Relaxed structures from a DFT study of an O vacancy in a stack of amorphous Ta2O5 between TiN(001) electrodes with 5.2 more O per nm²

They can include metastable forms and reference structures, such as a clean host or a free molecule. Learned potentials proposed many of the starting structures, and made any amorphous part.

A periodic cell (N65O111Ta40Ti65), relaxed in r2SCAN:
281
Lattice="10.79 0 0 0 10.79 0 -1.1909 1.031 29.9205" pbc="T T T"
Ti 9.657 1.352 0.041
Ti 4.654 4.601 0.042
Ti 10.458 7.907 0.042
Ti 7.975 9.624 0.019
Ti 7.147 2.921 0.106
Ti 0.616 3.791 0.128
Ti 6.358 7.15 0.083
N 2.626 4.214 0.224
N 8.415 7.515 0.247
Ti 1.348 10.444 0.159
N 7.576 0.879 0.306
N 0.983 1.732 0.291
N 5.066 2.534 0.261
N 9.236 3.344 0.306
N 6.784 5.014 0.284
N 0.11 5.892 0.258
N 4.234 6.744 0.254
N 1.809 8.386 0.281
N 5.948 9.221 0.275
N 10.076 10.022 0.291
N 3.428 0.103 0.378
Ti 5.513 0.492 0.397
N 5.519 0.49 2.34
N 9.673 1.316 2.335
N 7.168 2.969 2.306
N 0.541 3.813 2.299
Ti 2.62 4.218 2.33
N 4.683 4.643 2.287
Ti 6.774 5.058 2.323
N 8.837 5.46 2.318
Ti 0.116 5.886 2.321
N 2.193 6.295 2.308
Ti 4.25 6.708 2.306
N 6.343 7.116 2.288
Ti 8.422 7.525 2.336
N 10.495 7.949 2.297
Ti 1.805 8.357 2.333
N 3.858 8.788 2.327
N 8.006 9.609 2.317
Ti 10.079 10.023 2.345
N 1.353 10.442 2.306
Ti 3.4 0.083 2.391
Ti 7.638 0.897 2.39
Ti 0.966 1.741 2.359
N 3.024 2.157 2.385
Ti 5.057 2.599 2.37
Ti 9.249 3.401 2.352
Ti 5.927 9.157 2.373
Ti 5.526 0.491 4.423
Ti 0.535 3.824 4.45
N 2.617 4.231 4.436
Ti 4.691 4.645 4.438
N 0.116 5.885 4.435
N 4.274 6.712 4.442
Ti 6.352 7.125 4.434
N 1.779 8.373 4.435
Ti 1.363 10.444 4.432
N 7.596 0.907 4.487
Ti 9.661 1.329 4.484
N 0.95 1.737 4.46
Ti 3.036 2.158 4.531
N 5.107 2.571 4.479
Ti 7.176 2.988 4.471
N 9.251 3.4 4.468
N 6.763 5.055 4.473
Ti 8.832 5.467 4.453
Ti 2.193 6.3 4.474
N 8.417 7.54 4.455
Ti 10.485 7.947 4.469
Ti 3.861 8.783 4.484
N 5.936 9.199 4.465
Ti 8.007 9.617 4.466
N 10.077 10.036 4.457
N 3.442 10.864 4.48
Ti 2.64 4.243 6.547
Ti 0.082 5.887 6.541
Ti 1.78 8.399 6.528
N 5.53 0.499 6.6
Ti 7.602 0.911 6.591
N 9.661 1.335 6.642
Ti 0.929 1.709 6.56
N 3.04 2.154 6.624
Ti 5.153 2.592 6.594
Ti 9.225 3.427 6.593
N 0.538 3.818 6.593
N 4.703 4.64 6.609
Ti 6.767 5.078 6.624
N 8.826 5.483 6.597
N 2.198 6.304 6.592
Ti 4.317 6.689 6.555
N 6.346 7.128 6.605
Ti 8.383 7.528 6.588
N 10.483 7.967 6.59
N 3.863 8.78 6.584
Ti 5.948 9.207 6.576
N 8.011 9.627 6.624
Ti 10.079 10.053 6.559
N 1.366 10.453 6.584
Ti 3.451 10.862 6.568
N 7.186 2.997 6.652
N 0.984 1.722 8.611
Ti 3.033 2.149 8.604
N 9.283 3.454 8.633
N 2.633 4.226 8.585
N 0.105 5.897 8.616
N 4.276 6.686 8.649
N 8.398 7.544 8.647
N 1.763 8.377 8.571
N 5.928 9.205 8.593
N 3.444 10.876 8.645
N 7.601 0.922 8.704
N 5.125 2.571 8.699
Ti 0.534 3.854 8.75
N 6.754 5.098 8.734
Ti 2.199 6.292 8.721
Ti -0.257 7.989 8.698
Ti 3.831 8.75 8.695
N 10.083 10.072 8.653
Ti 9.704 1.319 8.867
Ti 7.224 3.023 8.915
Ti 8.011 9.636 8.907
Ti 5.541 0.481 8.963
Ti 4.627 4.613 9.042
Ti 6.299 7.15 9.023
Ti 1.361 10.462 8.95
Ti 8.865 5.559 9.118
O 3.656 8.803 10.535
O 0.737 3.741 10.574
O 2.168 6.213 10.64
O -0.289 8.057 10.576
O 7.545 3.215 10.739
O 7.792 9.559 10.738
O 1.641 10.471 10.718
O 5.287 10.989 10.712
O 9.975 1.5 10.765
O 4.278 4.358 10.843
O 6.188 7.467 10.816
O 9.031 5.856 10.908
O 3.291 1.704 11.255
Ta 3.497 10.421 11.409
Ta 0.175 2.555 11.912
Ta 9.886 7.257 12.07
Ta 6.737 8.807 12.124
Ta 3.965 3.103 12.31
Ta 2.202 5.727 12.37
O 5.808 2.843 12.55
Ta 7.607 3.522 12.591
O 9.611 3.527 12.686
O 2.103 3.792 12.709
O 4.823 9.476 12.668
O 0.41 6.06 12.835
O 8.206 7.812 12.822
O 0.885 1.169 13.05
O 2.991 7.236 13.111
O -0.019 8.728 13.063
O 2.627 10.014 13.225
O 7.087 10.407 13.245
O 7.079 5.175 13.34
O 4.274 5.023 13.458
O 5.698 7.61 13.739
Ta 0.684 10.242 13.877
O 7.845 2.275 14.008
O 3.881 2.142 14.093
O 9.586 10.819 14.076
Ta 3.875 8.586 14.159
Ta 5.645 5.809 14.483
Ta 7.895 11.287 14.65
O 1.819 8.438 15.045
O 5.797 4.147 15.63
O 4.259 6.98 15.62
O 4.386 9.777 15.566
O 6.093 1.147 15.687
Ta 4.676 2.597 15.682
O 7.351 9.729 15.848
O 0.694 10.593 15.751
O 7.171 6.445 16.006
O 9.829 8.106 16.051
O 3.205 3.718 16.179
O 1.004 5.965 16.348
O 0.713 2.816 16.436
O 9.042 1.061 16.529
Ta 0.899 7.793 16.511
Ta 8.015 8.17 16.709
Ta 0.18 1.188 17.004
Ta 5.46 10.471 17.04
O 4.23 1.496 17.262
Ta 1.875 4.411 17.325
O 5.871 8.468 17.408
O 7.811 3.39 17.486
Ta 4.349 7.168 17.64
O 2.517 8.159 17.57
Ta 7.275 5.206 17.75
O 5.464 5.683 17.871
O 8.593 6.584 18.03
O 2.984 5.685 18.06
O 1.552 11.14 18.111
O 8.57 9.049 18.244
O 6.842 11.297 18.164
Ta 8.229 1.756 18.323
O 4.149 10.245 18.418
O 2.434 2.882 18.64
O -0.666 1.623 18.725
O 0.456 4.405 18.71
O 0.388 8.037 18.798
Ta 3.106 1.02 18.98
O 4.123 7.838 19.408
O 7.215 5.04 19.581
Ta 9.349 7.803 19.638
Ta 2.31 8.397 19.655
O 7.991 2.304 20.111
Ta 1.026 3.377 20.177
O 7.288 7.852 20.21
O 4.546 1.397 20.271
O 1.782 1.578 20.627
O 2.479 10.061 20.556
O 9.196 6.335 20.713
O 2.275 4.493 20.901
O 6.822 10.544 20.92
O 2.199 7.163 20.953
O 9.389 9.091 21.046
O -0.555 3.352 21.203
O 5.192 5.857 21.243
Ta 7.081 6.212 21.227
Ta 5.5 0.876 21.798
Ta 8.421 3.034 21.864
Ta 3.39 5.677 22.007
Ta 7.698 9.221 21.956
O 6.626 2.2 22.328
O 7.801 4.708 22.295
Ta 1.907 11.365 22.377
O 7.212 7.502 22.692
O 3.966 1.209 22.927
O 5.576 9.843 22.885
O 0.221 10.969 22.942
O 3.899 4.22 23.038
O 3.998 7.252 23.083
O 1.751 5.802 23.167
O 1.789 2.253 23.252
O 9.098 2.187 23.376
O 2.623 9.823 23.386
O 8.423 10.207 23.352
Ta 4.187 8.92 23.783
Ta 3.298 2.811 24.355
Ta 9.586 11.442 24.439
Ta 1.339 5.83 24.936
O 0.467 7.56 25.006
O 5.119 2.984 25.208
O 2.394 4.13 25.263
O 0.25 1.28 25.508
O -0.273 4.99 25.475
O 4.547 8.623 25.563
O 2.964 1.389 25.66
O 8.294 1.196 25.782
O 9.518 9.937 25.839
O 7.856 4.2 25.89
O 2.691 6.741 25.919
O 5.495 5.841 25.998
Ta 6.067 4.083 26.343
O 1.286 9.785 26.299
O 9.197 7.167 26.383
Ta -0.104 8.51 26.535
Ta 9.127 5.386 26.765
Ta 4.308 7.049 26.824
Ta 1.62 11.609 26.857
Ta 8.789 11.153 27.452
O 1.882 2.495 28.013
O 0.793 7.59 28.023
O 5.825 3.695 28.109
O 7.646 5.992 28.073
O 9.379 9.23 28.149
O 7.077 10.682 28.12
O -0.071 11.451 28.12
O 8.545 2.164 28.194
O -0.637 4.819 28.196
O 3.659 5.83 28.151
O 5.045 8.138 28.17
O 2.696 10.525 28.174
Ti 1.852 3.055 29.691
Ti 7.618 6.391 29.795
Ti 1.013 7.406 29.812
Ti 2.685 9.919 29.839

A periodic cell (N65O111Ta40Ti65), relaxed in r2SCAN:
281
Lattice="10.79 0 0 0 10.79 0 -1.1909 1.031 29.9205" pbc="T T T"
Ti 4.668 4.586 0.022
Ti 10.46 7.896 0.027
Ti 9.663 1.334 0.062
Ti 0.616 3.77 0.139
Ti 6.372 7.129 0.112
Ti 7.156 2.906 0.158
N 2.63 4.195 0.243
N 8.424 7.498 0.239
Ti 1.358 10.429 0.188
N 7.582 0.853 0.32
N 0.985 1.714 0.306
N 5.075 2.513 0.288
N 9.247 3.332 0.317
N 6.801 4.995 0.303
N 0.102 5.87 0.257
N 4.235 6.721 0.271
N 1.809 8.371 0.297
N 5.96 9.2 0.287
N 10.08 10.003 0.295
N 3.432 0.084 0.402
Ti 5.517 0.466 0.409
N 5.521 0.468 2.35
N 9.674 1.295 2.34
N 7.171 2.948 2.325
N 0.543 3.794 2.307
Ti 2.62 4.198 2.337
N 4.686 4.621 2.313
Ti 6.779 5.042 2.337
N 8.84 5.44 2.327
Ti 0.111 5.867 2.324
N 2.192 6.274 2.315
Ti 4.251 6.679 2.32
N 6.347 7.095 2.298
Ti 8.43 7.505 2.339
N 10.495 7.928 2.297
Ti 1.798 8.335 2.342
N 3.86 8.766 2.33
N 8.009 9.586 2.324
N 1.354 10.421 2.316
Ti 7.64 0.869 2.4
Ti 0.967 1.721 2.371
N 3.025 2.137 2.389
Ti 5.056 2.582 2.387
Ti 9.255 3.385 2.366
Ti 5.938 9.135 2.381
Ti 10.076 9.998 2.351
Ti 3.403 10.853 2.404
Ti 5.526 0.464 4.432
N 2.614 4.207 4.443
N 0.113 5.862 4.438
N 4.271 6.689 4.448
Ti 6.348 7.104 4.438
N 1.776 8.349 4.441
Ti 1.359 10.421 4.439
N 7.595 0.882 4.493
Ti 9.658 1.306 4.482
N 0.948 1.714 4.468
Ti 3.033 2.135 4.537
N 5.104 2.547 4.486
Ti 7.175 2.963 4.477
N 9.249 3.377 4.475
Ti 0.531 3.801 4.452
Ti 4.688 4.624 4.465
N 6.76 5.033 4.481
Ti 8.831 5.444 4.462
Ti 2.189 6.276 4.481
N 8.415 7.518 4.457
Ti 10.484 7.924 4.473
Ti 3.857 8.759 4.487
N 5.934 9.175 4.471
Ti 8.007 9.594 4.473
N 10.074 10.013 4.462
N 3.44 10.841 4.491
Ti 0.074 5.859 6.543
Ti 1.773 8.373 6.53
N 5.524 0.471 6.604
Ti 7.598 0.884 6.591
N 9.656 1.308 6.641
Ti 0.924 1.688 6.565
N 3.032 2.127 6.637
Ti 5.142 2.558 6.597
Ti 9.226 3.395 6.595
N 0.53 3.791 6.591
Ti 2.623 4.209 6.553
N 4.696 4.615 6.632
Ti 6.767 5.056 6.622
N 8.821 5.457 6.606
N 2.19 6.277 6.597
Ti 4.31 6.668 6.555
N 6.34 7.105 6.607
Ti 8.376 7.505 6.589
N 10.477 7.942 6.589
N 3.855 8.756 6.587
Ti 5.941 9.182 6.58
N 8.005 9.602 6.625
Ti 10.071 10.031 6.561
N 1.359 10.428 6.591
Ti 3.444 10.839 6.575
N 7.18 2.97 6.654
N 0.969 1.699 8.613
Ti 3.025 2.123 8.632
N 9.268 3.421 8.63
N 2.611 4.195 8.585
N 0.093 5.868 8.612
N 8.387 7.518 8.643
N 1.754 8.346 8.572
N 5.918 9.18 8.592
N 7.597 0.895 8.704
N 5.122 2.532 8.684
N 6.748 5.075 8.727
Ti 2.186 6.261 8.715
N 4.265 6.667 8.652
Ti -0.263 7.956 8.695
Ti 3.817 8.718 8.7
N 10.072 10.045 8.653
N 3.435 10.848 8.652
Ti 0.526 3.824 8.767
Ti 9.693 1.3 8.906
Ti 7.208 2.983 8.889
Ti 8.009 9.612 8.903
Ti 1.338 10.437 8.927
Ti 5.534 0.455 8.959
Ti 4.636 4.598 8.961
Ti 6.288 7.135 9.026
Ti 8.84 5.528 9.089
O 3.634 8.795 10.54
O 0.653 3.715 10.575
O 2.142 6.141 10.643
O -0.302 7.987 10.56
O 7.512 3.168 10.724
O 7.786 9.53 10.729
O 1.6 10.459 10.694
O 5.271 10.982 10.708
O 9.974 1.468 10.782
O 4.29 4.304 10.768
O 6.157 7.471 10.811
O 8.976 5.832 10.901
O 3.233 1.72 11.14
Ta 3.45 10.435 11.368
Ta 0.154 2.532 11.962
Ta 9.807 7.224 12.048
Ta 6.692 8.823 12.116
Ta 3.917 3.109 12.225
Ta 2.143 5.712 12.38
O 5.743 2.819 12.53
Ta 7.545 3.514 12.555
O 9.559 3.499 12.687
O 2.017 3.747 12.662
O 4.777 9.532 12.675
O 8.138 7.8 12.828
O 0.346 6.087 12.861
O -0.137 8.809 12.945
O 2.919 7.284 13.019
O 0.812 1.137 13.126
O 6.965 5.177 13.236
O 2.558 10.035 13.169
O 7.085 10.428 13.205
O 4.105 5.046 13.308
O 5.621 7.621 13.684
Ta 0.61 10.16 13.921
O 3.785 2.095 14.016
O 7.781 2.295 13.999
Ta 3.77 8.606 14.085
O 9.54 10.809 14.165
Ta 5.517 5.787 14.381
Ta 7.838 0.536 14.644
O 1.635 8.489 14.864
O 5.565 4.084 15.442
O 4.148 6.916 15.475
O 5.985 1.149 15.649
Ta 4.501 2.529 15.632
O 4.186 9.799 15.564
O 9.56 8.044 15.823
O 7.108 9.765 15.78
O 7.011 6.357 15.858
O 0.507 10.36 15.919
O 2.986 3.599 16.13
O 0.817 5.973 16.34
Ta 0.743 7.849 16.444
Ta 7.799 8.085 16.448
O 8.918 1.125 16.492
O 0.54 2.706 16.63
Ta 5.391 10.414 16.928
Ta 0.113 1.002 17.131
O 4.117 1.346 17.24
Ta 1.655 4.371 17.243
O 2.434 8.091 17.259
O 5.664 8.428 17.271
O 7.687 3.45 17.506
Ta 4.044 7.08 17.491
O 5.312 5.595 17.717
Ta 7.106 5.242 17.77
O 2.849 5.623 17.922
O 8.318 6.753 17.93
O 8.194 9.15 18.023
Ta 8.131 1.731 18.25
O 1.639 11.256 18.232
O 6.718 11.364 18.163
O 0.024 8.233 18.296
O 9.91 1.103 18.748
O 2.424 2.985 18.686
O 4.383 10.249 18.695
O 0.456 4.468 18.807
Ta 3.184 1.109 19.108
O 4.103 7.678 19.305
Ta 9.221 8.191 19.274
O 7.092 5.185 19.612
O 4.673 2.16 20.027
O 8.142 2.368 20.071
Ta 1.323 3.632 20.255
O 8.958 6.731 20.413
Ta 4.705 9.037 20.396
O 6.444 8.137 20.594
O 1.888 1.751 20.722
O 8.9 9.403 20.712
O 2.515 4.9 20.874
O 3.441 10.708 20.854
O 6.167 10.556 21.091
O -0.324 3.469 21.213
Ta 7.257 6.255 21.289
Ta 5.384 1.445 21.583
O 5.405 5.877 21.587
Ta 8.658 3.084 21.788
O 3.81 8.197 21.792
Ta 7.551 9.327 22.14
O 6.788 2.4 22.233
O 8.071 4.797 22.227
Ta 3.64 5.697 22.323
Ta 2.087 11.476 22.477
O 7.805 7.546 22.664
O 0.373 10.996 22.935
O 4.182 1.435 23.002
O 4.037 4.114 23.085
O 1.765 5.872 23.11
O 9.258 2.219 23.317
O 5.856 9.337 23.291
O 8.503 10.353 23.317
O 1.924 2.288 23.419
O 2.838 10.021 23.511
Ta 4.197 8.745 23.82
O 4.03 6.832 23.855
Ta 9.736 11.505 24.438
Ta 3.417 2.842 24.568
Ta 1.38 5.913 24.915
O 0.487 7.619 24.958
O 2.497 4.232 25.304
O 5.224 3.1 25.355
O -0.193 5.024 25.449
O 0.381 1.305 25.524
O 4.358 8.697 25.682
O 8.435 1.269 25.762
O 3.086 1.42 25.804
O 9.577 9.97 25.81
O 7.936 4.232 25.88
O 5.532 5.941 26.064
O 2.524 6.743 26.183
O 1.332 9.789 26.328
O 9.247 7.176 26.39
Ta 6.173 4.223 26.462
Ta -0.073 8.537 26.535
Ta 9.21 5.391 26.759
Ta 4.256 7.102 26.825
Ta 1.679 11.596 26.939
Ta 8.824 11.178 27.439
O 7.657 5.92 28.036
O 1.901 2.495 28.058
O 0.76 7.617 28.062
O 9.393 9.249 28.13
O 7.106 10.696 28.099
O -0.042 11.454 28.124
O 8.564 2.165 28.207
O 5.883 3.702 28.182
O -0.589 4.802 28.201
O 3.709 5.78 28.187
O 5.029 8.102 28.203
O 2.728 10.502 28.222
Ti 1.859 3.048 29.741
Ti 7.628 6.356 29.772
Ti 1.009 7.386 29.831
Ti 2.689 9.884 29.895
Ti 6.792 10.644 29.916

A periodic cell (N65O111Ta40Ti65), relaxed in HSE06:
281
Lattice="10.79 0 0 0 10.79 0 -1.1909 1.031 29.9205" pbc="T T T"
Ti 3.878 8.856 0.018
Ti 7.993 9.634 0.05
Ti 9.657 1.343 0.091
Ti 4.657 4.603 0.056
Ti 6.374 7.158 0.134
Ti 10.465 7.889 0.074
Ti 7.14 2.877 0.193
Ti 0.643 3.783 0.157
Ti 1.342 10.405 0.216
N 7.587 0.856 0.343
N 0.989 1.718 0.337
N 5.081 2.509 0.319
N 2.631 4.194 0.271
N 6.807 4.996 0.336
N 0.102 5.87 0.287
N 4.245 6.72 0.299
N 8.422 7.499 0.275
N 1.812 8.381 0.32
N 5.966 9.2 0.311
N 10.092 10.004 0.323
N 3.447 0.087 0.436
Ti 5.543 0.459 0.449
N 9.251 3.331 0.351
N 9.68 1.295 2.345
N 7.179 2.947 2.333
N 0.547 3.798 2.313
N 4.688 4.621 2.312
Ti 6.802 5.069 2.34
N 8.85 5.44 2.322
Ti 0.092 5.885 2.346
N 2.2 6.278 2.328
Ti 4.287 6.655 2.34
N 6.349 7.095 2.291
N 10.503 7.93 2.3
N 3.867 8.77 2.331
N 8.017 9.592 2.335
N 1.359 10.422 2.307
Ti 3.367 0.09 2.424
N 5.528 0.472 2.358
Ti 7.667 0.87 2.433
Ti 0.975 1.696 2.383
N 3.033 2.146 2.387
Ti 5.051 2.619 2.413
Ti 9.276 3.396 2.378
Ti 2.609 4.174 2.357
Ti 8.406 7.494 2.351
Ti 1.831 8.371 2.371
Ti 5.922 9.107 2.405
Ti 10.122 9.993 2.372
Ti 5.576 0.452 4.436
N 2.629 4.213 4.431
N 0.118 5.859 4.427
N 4.277 6.7 4.445
Ti 6.368 7.135 4.42
N 1.778 8.346 4.436
Ti 1.354 10.404 4.416
N 7.601 0.889 4.484
Ti 9.617 1.327 4.471
N 0.954 1.726 4.46
Ti 3.067 2.15 4.54
N 5.111 2.548 4.47
Ti 7.162 2.925 4.471
N 9.252 3.381 4.467
Ti 0.559 3.848 4.454
Ti 4.674 4.643 4.457
N 6.765 5.033 4.472
Ti 8.869 5.425 4.453
Ti 2.17 6.277 4.467
N 8.431 7.521 4.45
Ti 10.499 7.881 4.461
Ti 3.864 8.744 4.473
N 5.947 9.177 4.467
Ti 8.011 9.643 4.463
N 10.076 10.015 4.456
N 3.453 10.836 4.479
Ti 7.614 0.887 6.536
Ti 0.935 1.655 6.532
Ti 2.618 4.176 6.517
Ti 0.062 5.875 6.502
Ti 4.358 6.639 6.519
Ti 1.814 8.418 6.49
Ti 5.914 9.163 6.546
Ti 10.121 10.03 6.525
Ti 3.414 10.874 6.545
N 5.537 0.474 6.577
N 9.662 1.31 6.622
N 3.04 2.137 6.61
Ti 5.146 2.588 6.552
N 7.192 2.973 6.633
Ti 9.228 3.417 6.572
N 0.538 3.798 6.574
N 4.702 4.617 6.616
Ti 6.794 5.074 6.609
N 8.835 5.462 6.588
N 2.205 6.274 6.578
N 6.343 7.11 6.592
Ti 8.355 7.491 6.563
N 10.493 7.946 6.556
N 3.863 8.755 6.569
N 8.013 9.605 6.6
N 1.368 10.426 6.575
N 1.769 8.355 8.525
N 5.922 9.175 8.545
N 0.991 1.689 8.558
Ti 3.054 2.139 8.57
N 5.121 2.538 8.634
N 9.273 3.431 8.587
N 2.621 4.197 8.553
N 0.11 5.868 8.575
N 4.285 6.676 8.612
N 8.397 7.517 8.587
Ti -0.227 7.94 8.635
N 10.09 10.046 8.59
N 3.426 10.855 8.597
N 7.601 0.901 8.665
Ti 0.556 3.841 8.705
N 6.763 5.086 8.671
Ti 2.197 6.255 8.699
Ti 3.81 8.699 8.669
Ti 9.652 1.304 8.813
Ti 8.032 9.642 8.82
Ti 5.554 0.448 8.892
Ti 7.202 2.958 8.855
Ti 4.628 4.61 8.912
Ti 1.344 10.457 8.89
Ti 8.861 5.53 9.045
Ti 6.301 7.158 8.976
O 0.703 3.658 10.512
O -0.25 7.972 10.464
O 3.638 8.809 10.492
O 1.627 10.472 10.641
O 5.253 11.002 10.627
O 9.89 1.45 10.692
O 7.466 3.177 10.681
O 4.331 4.284 10.71
O 2.229 6.188 10.657
O 6.19 7.468 10.742
O 7.818 9.555 10.663
O 9.018 5.846 10.805
O 3.255 1.715 11.16
Ta 3.464 10.44 11.335
Ta 0.081 2.5 11.835
Ta 9.873 7.257 11.981
Ta 6.776 8.82 12.033
Ta 3.909 3.143 12.182
Ta 2.192 5.784 12.401
O 5.727 2.843 12.549
Ta 7.527 3.489 12.518
O 9.53 3.496 12.597
O 2.08 3.85 12.621
O 4.858 9.522 12.572
O 8.186 7.768 12.73
O 0.366 6.101 12.802
O -0.126 8.852 12.785
O 0.789 1.135 12.96
O 2.829 7.352 13.225
O 2.619 9.998 13.162
O 7.12 10.354 13.22
O 4.157 5.136 13.258
O 7.014 5.148 13.258
O 5.693 7.621 13.62
Ta 0.618 10.193 13.835
O 7.81 2.211 13.903
O 3.756 2.156 14
Ta 3.967 8.622 14.026
O 9.538 10.702 14.187
Ta 5.568 5.777 14.38
Ta 7.856 11.289 14.642
O 1.157 8.553 14.96
O 5.526 4.096 15.423
O 4.254 6.958 15.449
O 4.22 9.784 15.522
O 5.964 1.162 15.623
Ta 4.473 2.533 15.614
O 0.757 10.908 15.665
O 7.106 9.793 15.826
O 7.006 6.365 15.887
O 9.475 8.041 15.956
O 2.971 3.557 16.191
O 0.768 5.854 16.332
O 8.934 1.161 16.454
Ta 0.626 7.704 16.509
Ta 7.715 8.097 16.543
O 0.431 2.88 16.708
Ta 5.379 10.466 16.933
Ta 0.127 1.133 17.077
O 4.11 1.33 17.226
O 2.396 8.053 17.16
Ta 1.676 4.366 17.32
O 5.65 8.464 17.286
O 7.674 3.456 17.526
Ta 4.02 7.126 17.462
O 5.298 5.64 17.723
Ta 7.07 5.236 17.819
O 2.865 5.655 17.912
O 8.257 6.743 18
O 8.142 9.131 18.122
O 6.72 11.37 18.136
Ta 8.139 1.731 18.248
O 1.616 11.308 18.22
O -0.014 8.165 18.356
O 9.877 1.072 18.707
O 2.411 2.987 18.742
O 4.377 10.271 18.698
O 0.509 4.533 18.907
Ta 3.156 1.09 19.122
O 4.062 7.718 19.276
Ta 9.182 8.16 19.34
O 7.042 5.157 19.651
O 4.653 2.131 20.034
O 8.149 2.358 20.066
Ta 1.314 3.616 20.32
Ta 4.703 9.026 20.401
O 8.914 6.695 20.461
O 6.425 8.103 20.635
O 1.876 1.719 20.747
O 8.887 9.355 20.783
O 3.441 10.701 20.858
O 2.509 4.851 20.974
O 6.146 10.511 21.129
O -0.341 3.433 21.25
Ta 7.222 6.216 21.329
Ta 5.347 1.403 21.586
O 5.371 5.842 21.61
Ta 8.637 3.038 21.8
O 3.833 8.229 21.811
O 6.767 2.342 22.204
O 8.036 4.743 22.241
Ta 7.531 9.283 22.203
Ta 3.642 5.659 22.396
Ta 2.072 11.454 22.502
O 7.755 7.499 22.712
O 4.16 1.427 23.012
O 0.373 10.978 22.972
O 4.046 4.099 23.176
O 1.781 5.881 23.19
O 9.215 2.15 23.321
O 1.914 2.263 23.441
O 5.862 9.347 23.363
O 8.511 10.282 23.372
O 2.84 10.006 23.526
O 4.079 6.841 23.86
Ta 4.202 8.743 23.852
Ta 9.717 11.472 24.483
Ta 3.38 2.807 24.611
Ta 1.354 5.886 24.979
O 0.487 7.593 25.046
O 2.444 4.179 25.341
O 5.184 3.067 25.413
O -0.23 5.014 25.505
O 0.362 1.271 25.559
O 4.336 8.674 25.714
O 8.433 1.25 25.806
O 3.058 1.391 25.846
O 7.902 4.244 25.938
O 9.563 9.956 25.868
O 5.516 5.92 26.123
O 2.55 6.686 26.2
O 9.229 7.172 26.438
O 1.309 9.775 26.388
Ta 6.139 4.194 26.495
Ta -0.09 8.524 26.605
Ta 9.182 5.396 26.811
Ta 4.256 7.096 26.869
Ta 1.657 11.573 26.985
Ta 8.816 11.166 27.487
O 1.903 2.474 28.113
O 7.669 5.941 28.109
O 0.756 7.61 28.113
O 5.88 3.703 28.22
O -0.6 4.805 28.24
O 3.7 5.79 28.238
O 5.031 8.101 28.238
O 9.391 9.247 28.181
O 7.108 10.697 28.156
O -0.051 11.453 28.163
O 8.562 2.153 28.253
O 2.706 10.495 28.272
Ti 1.88 3.023 29.78
Ti 7.633 6.341 29.832
Ti 1.005 7.401 29.884
